Relaxed crystal structures

Mg2ZnWO6 (R3), relaxed in r2SCANh:
{"group": "R3", "cell": {"a": 5.147, "c": 13.794}, "sites": [["Mg", "3a", 0, 0, 0], ["Mg", "3a", 0, 0, 0.2952], ["Zn", "3a", 0, 0, 0.539], ["W", "3a", 0, 0, 0.7925], ["O", "9b", 0.0162, 0.2973, 0.8912], ["O", "9b", 0.0363, 0.6916, 0.3933]]}

Sr2ZnWO6 (P21/c), relaxed in r2SCANh:
{"group": "P2_1/n", "cell": {"a": 5.615, "b": 5.595, "c": 7.905, "beta": 90.06}, "sites": [["Sr", "4e", 0.9972, 0.0167, 0.2495], ["Zn", "2c", 0.5, 0, 0.5], ["W", "2b", 0.5, 0, 0], ["O", "4e", 0.0527, 0.4937, 0.2612], ["O", "4e", 0.7152, 0.2622, 0.0276], ["O", "4e", 0.7397, 0.283, 0.4729]]}

La2ZnTiO6 (P21/c), relaxed in r2SCANh:
{"group": "P2_1/n", "cell": {"a": 5.558, "b": 5.616, "c": 7.873, "beta": 90.06}, "sites": [["La", "4e", 0.9921, 0.0382, 0.2493], ["Zn", "2c", 0.5, 0, 0.5], ["Ti", "2b", 0.5, 0, 0], ["O", "4e", 0.0815, 0.4795, 0.2591], ["O", "4e", 0.702, 0.2798, 0.0447], ["O", "4e", 0.7218, 0.297, 0.4578]]}

La2ZnHfO6 (P21/c), relaxed in r2SCANh:
{"group": "P2_1/n", "cell": {"a": 5.654, "b": 5.79, "c": 8.072, "beta": 89.62}, "sites": [["La", "4e", 0.9881, 0.0463, 0.2486], ["Zn", "2c", 0.5, 0, 0.5], ["Hf", "2b", 0.5, 0, 0], ["O", "4e", 0.0983, 0.4672, 0.2534], ["O", "4e", 0.6995, 0.2918, 0.0538], ["O", "4e", 0.7064, 0.2999, 0.4499]]}

Lu2ZnHfO6 (Ibca), relaxed in r2SCANh:
{"group": "Ibca", "cell": {"a": 10.087, "b": 10.084, "c": 10.111}, "sites": [["Hf", "8b", 0.25, 0.25, 0.25], ["Zn", "8c", 0.9705, 0, 0.25], ["Lu", "8d", 0.25, 0.9665, 0], ["Lu", "8e", 0, 0.25, 0.9625], ["O", "16f", 0.3851, 0.1606, 0.3794], ["O", "16f", 0.3809, 0.3895, 0.1624], ["O", "16f", 0.1594, 0.377, 0.3853]]}

Lu2ZnHfO6 (Cmc21), relaxed in r2SCANh:
{"group": "Cmc2_1", "cell": {"a": 8.574, "b": 10.547, "c": 5.275}, "sites": [["Lu", "8b", 0.1876, 0.1075, 0], ["Hf", "4a", 0, 0.3978, 0.0664], ["Zn", "4a", 0, 0.1922, 0.4829], ["O", "8b", 0.1509, 0.5241, 0.2853], ["O", "8b", 0.1601, 0.276, 0.2596], ["O", "4a", 0, 0.0309, 0.2982], ["O", "4a", 0, 0.2298, 0.8337]]}

Pb2ZnWO6 (Pnma), relaxed in r2SCANh:
{"group": "Pnma", "cell": {"a": 11.566, "b": 7.848, "c": 5.808}, "sites": [["Pb", "8d", 0.1497, 0.006, 0.7911], ["Zn", "4c", 0.3844, 0.25, 0.7657], ["W", "4c", 0.1121, 0.25, 0.2492], ["O", "8d", 0.135, 0.4902, 0.2131], ["O", "4c", 0.0048, 0.25, 0.0067], ["O", "4c", 0.0106, 0.25, 0.4825], ["O", "4c", 0.2364, 0.25, 0.958], ["O", "4c", 0.2481, 0.25, 0.4379]]}

Lu2ZnHfO6 (P21/c), relaxed in r2SCANh:
{"group": "P2_1/n", "cell": {"a": 5.298, "b": 5.565, "c": 8.102, "beta": 87.6}, "sites": [["Lu", "4e", 0.969, 0.0639, 0.2415], ["Zn", "2c", 0.5, 0, 0.5], ["Hf", "2b", 0.5, 0, 0], ["O", "4e", 0.1473, 0.4289, 0.2634], ["O", "4e", 0.6946, 0.2976, 0.0859], ["O", "4e", 0.6923, 0.3024, 0.4344]]}

Lu2ZnHfO6 (Pna21), relaxed in r2SCANh:
{"group": "Pna2_1", "cell": {"a": 10.772, "b": 8.691, "c": 5.27}, "sites": [["Hf", "4a", 0.1285, 0.226, 0], ["Lu", "4a", 0.0948, 0.8321, -0.0214], ["Lu", "4a", 0.393, 0.0117, 0.0427], ["Zn", "4a", 0.184, 0.0321, 0.4615], ["O", "4a", 0.5331, 0.1409, 0.26], ["O", "4a", 0.5089, 0.8155, 0.2686], ["O", "4a", 0.276, 0.1957, 0.2559], ["O", "4a", 0.2605, 0.8639, 0.2716], ["O", "4a", 0.0417, 1.0491, 0.2202], ["O", "4a", 0.209, 0.036, 0.8173]]}

Lu2ZnHfO6 (P21), relaxed in r2SCANh:
{"group": "P2_1", "cell": {"a": 7.2, "b": 5.263, "c": 6.63, "beta": 102.29}, "sites": [["Hf", "2a", 0.3265, 0, 0.0902], ["Lu", "2a", 0.9214, 0.972, 0.7116], ["Lu", "2a", 0.3881, 0.0391, 0.6054], ["Zn", "2a", 0.1749, 0.4581, 0.8154], ["O", "2a", 0.6997, 0.2709, 0.6688], ["O", "2a", 0.3823, 0.2626, 0.3256], ["O", "2a", 0.4317, 0.2731, 0.9006], ["O", "2a", 0.1026, 0.2476, 0.5683], ["O", "2a", 0.0765, 0.2132, 0.0038], ["O", "2a", 0.2248, 0.8131, 0.8065]]}
